Relaxed structures: Fm-3m CoSi2(111) on Fm-3m Al(111)

4 cells of CoSi2(111) on 7 of Al(111), with [1-10] along [2-31]; the film is strained by −0.9% and −0.9% in the plane and +0.8% along its normal. The learned potential PET-MAD placed the film on the substrate, for up to three pairs of terminations. DFT then relaxed up to 6 Å on each side of the interface, with the rest of the substrate held and the rest of the film rigid, and the same atoms of each slab alone.

The interface (42 Al, 16 Co and 32 Si atoms), relaxed in r2SCAN+rVV10:
90
Lattice="-1.4063 7.3076 0 -5.6254 -4.8717 0 0 0 38.4" pbc="T T F"
Al -5.627 -1.633 7.205
Al -2.814 -1.633 7.205
Al -4.221 0.803 7.205
Al -1.408 0.803 7.205
Al -5.627 3.239 7.205
Al -2.814 3.239 7.205
Al -1.408 5.675 7.205
Al -5.624 -3.252 9.523
Al -4.217 -0.816 9.523
Al -1.405 -0.816 9.523
Al -5.624 1.62 9.523
Al -2.811 1.62 9.523
Al -4.217 4.056 9.523
Al -1.405 4.056 9.523
Al -4.219 -2.436 11.82
Al -5.625 0 11.82
Al -2.813 0 11.82
Al 0 0 11.82
Al -4.219 2.436 11.82
Al -1.406 2.436 11.82
Al -2.813 4.872 11.82
Al -5.625 -1.624 14.116
Al -2.813 -1.624 14.116
Al -4.219 0.812 14.116
Al -1.406 0.812 14.116
Al -5.625 3.248 14.116
Al -2.813 3.248 14.116
Al -1.406 5.684 14.116
Al -5.606 -3.266 16.445
Al -1.399 -0.782 16.449
Al -2.805 1.598 16.404
Al -4.253 4.069 16.401
Al -1.386 4.077 16.401
Al -4.222 -0.812 16.483
Al -5.662 1.62 16.456
Al -4.172 2.373 18.597
Al -1.372 2.512 18.593
Al -2.892 4.872 18.593
Al -4.135 -2.476 18.838
Al -5.709 -0.043 18.839
Al -2.808 0.1 18.831
Al -5.625 -4.863 19.033
Si -4.218 -0.797 20.831
Si -4.991 2.883 20.848
Si -1.391 1.57 20.851
Si -2.054 5.337 20.852
Co -2.803 -2.404 21.335
Co -6.315 -1.218 21.34
Co -3.533 1.235 21.329
Co -5.625 -4.857 21.547
Si -2.811 3.264 22.197
Si -4.915 -2.812 22.263
Si -2.125 -0.391 22.26
Si -5.613 0.816 22.26
Si -2.806 -2.417 23.712
Si -6.327 -1.201 23.713
Si -3.514 1.242 23.709
Si -5.622 -4.85 23.814
Co -4.91 -2.806 24.508
Co -2.124 -0.384 24.506
Co -5.613 0.819 24.506
Co -2.809 3.268 24.464
Si -4.216 -0.791 25.315
Si -1.407 1.653 25.3
Si -4.909 2.863 25.3
Si -2.111 5.292 25.299
Si -4.921 -2.823 26.808
Si -2.109 -0.387 26.808
Si -5.625 0.831 26.808
Si -2.812 3.267 26.808
Co -4.221 -0.793 27.595
Co -1.408 1.643 27.595
Co -4.924 2.86 27.595
Co -2.111 5.296 27.595
Si -5.624 -4.853 28.385
Si -2.812 -2.417 28.385
Si -6.327 -1.199 28.385
Si -3.515 1.237 28.385
Si -4.219 -0.797 29.89
Si -1.406 1.639 29.89
Si -4.922 2.857 29.89
Si -2.109 5.292 29.89
Co -5.626 -4.859 30.69
Co -2.814 -2.423 30.69
Co -6.329 -1.205 30.69
Co -3.517 1.231 30.69
Si -4.923 -2.825 31.32
Si -2.111 -0.39 31.32
Si -5.627 0.828 31.32
Si -2.814 3.264 31.32

The strained slab of Fm-3m CoSi2(111) alone (16 Co and 32 Si atoms), relaxed in r2SCAN+rVV10:
48
Lattice="-1.4063 7.3076 0 -5.6254 -4.8717 0 0 0 24" pbc="T T F"
Si -4.211 -0.789 6.695
Si -1.398 1.647 6.695
Si -4.914 2.865 6.695
Si -2.101 5.3 6.695
Co -5.614 -4.842 7.381
Co -2.802 -2.406 7.381
Co -6.318 -1.188 7.381
Co -3.505 1.248 7.381
Si -4.911 -2.811 8.166
Si -2.098 -0.375 8.166
Si -5.614 0.843 8.166
Si -2.801 3.279 8.166
Si -5.616 -4.848 9.67
Si -2.804 -2.413 9.67
Si -6.32 -1.195 9.67
Si -3.507 1.241 9.67
Co -4.913 -2.818 10.467
Co -2.1 -0.382 10.467
Co -5.616 0.835 10.467
Co -2.804 3.271 10.467
Si -4.208 -0.784 11.232
Si -1.395 1.652 11.232
Si -4.911 2.87 11.232
Si -2.099 5.306 11.232
Si -4.915 -2.829 12.755
Si -2.103 -0.393 12.755
Si -5.619 0.825 12.755
Si -2.806 3.261 12.755
Co -4.215 -0.799 13.542
Co -1.402 1.637 13.542
Co -4.918 2.855 13.542
Co -2.105 5.291 13.542
Si -5.618 -4.859 14.332
Si -2.806 -2.423 14.332
Si -6.322 -1.205 14.332
Si -3.509 1.231 14.332
Si -4.213 -0.803 15.837
Si -1.4 1.633 15.837
Si -4.916 2.851 15.837
Si -2.103 5.287 15.837
Co -5.62 -4.864 16.637
Co -2.808 -2.428 16.637
Co -6.324 -1.21 16.637
Co -3.511 1.225 16.637
Si -4.917 -2.831 17.267
Si -2.105 -0.395 17.267
Si -5.621 0.823 17.267
Si -2.808 3.259 17.267
